Relaxed crystal structures

Li2Cu2TiS4 (I-42m), relaxed in HSE06:
{"group": "I-42m", "cell": {"a": 5.549, "c": 11.23}, "sites": [["Li", "4e", 0, 0, 0.2699], ["Cu", "4c", 0, 0.5, 0], ["Ti", "2a", 0, 0, 0], ["S", "8i", 0.2334, 0.2334, 0.1164]]}

K2TiS3 (Cmcm), relaxed in HSE06:
{"group": "Cmcm", "cell": {"a": 11.831, "b": 8.34, "c": 6.526}, "sites": [["K", "8g", 0.1603, 0.1642, 0.25], ["Ti", "4c", 0, 0.5851, 0.25], ["S", "4c", 0, 0.8481, 0.25], ["S", "8e", 0.3641, 0, 0]]}

Na4TiS4 (I-42m), relaxed in HSE06:
{"group": "I-42m", "cell": {"a": 6.585, "c": 11.583}, "sites": [["Na", "4e", 0, 0, 0.2939], ["Na", "4c", 0, 0.5, 0], ["Ti", "2a", 0, 0, 0], ["S", "8i", 0.1988, 0.1988, 0.1133]]}

Rb2Li2TiS4 (C222), relaxed in HSE06:
{"group": "C222", "cell": {"a": 5.963, "b": 13.186, "c": 5.924}, "sites": [["Ti", "2a", 0, 0, 0], ["Li", "2b", 0, 0.5, 0], ["Li", "2d", 0, 0, 0.5], ["Rb", "4k", 0.25, 0.25, 0.7367], ["S", "8l", 0.2208, 0.0959, 0.2214]]}

RbNa3TiS4 (P-43m), relaxed in HSE06:
{"group": "P-43m", "cell": {"a": 6.662}, "sites": [["Ti", "1a", 0, 0, 0], ["Rb", "1b", 0.5, 0.5, 0.5], ["Na", "3d", 0.5, 0, 0], ["S", "4e", 0.1966, 0.1966, 0.1966]]}

RbNa3TiS4 (R3m), relaxed in HSE06:
{"group": "R3m", "cell": {"a": 10.049, "c": 9.662}, "sites": [["Rb", "3a", 0, 0, 0], ["Na", "9b", 0.1564, 0.8436, 0.3988], ["Ti", "3a", 0, 0, 0.5981], ["S", "3a", 0, 0, 0.3626], ["S", "9b", 0.1217, 0.8783, 0.6796]]}

RbK3TiS4 (R3m), relaxed in HSE06:
{"group": "R3m", "cell": {"a": 11.686, "c": 9.218}, "sites": [["Rb", "3a", 0, 0, 0], ["K", "9b", 0.1553, 0.8447, 0.3845], ["Ti", "3a", 0, 0, 0.6124], ["S", "3a", 0, 0, 0.365], ["S", "9b", 0.1042, 0.8958, 0.7015]]}

K4TiOS3 (R3m), relaxed in HSE06:
{"group": "R3m", "cell": {"a": 11.063, "c": 7.825}, "sites": [["K", "3a", 0, 0, 0], ["K", "9b", 0.1464, 0.8536, 0.3092], ["Ti", "3a", 0, 0, 0.5833], ["O", "3a", 0, 0, 0.3605], ["S", "9b", 0.1118, 0.8882, 0.6903]]}
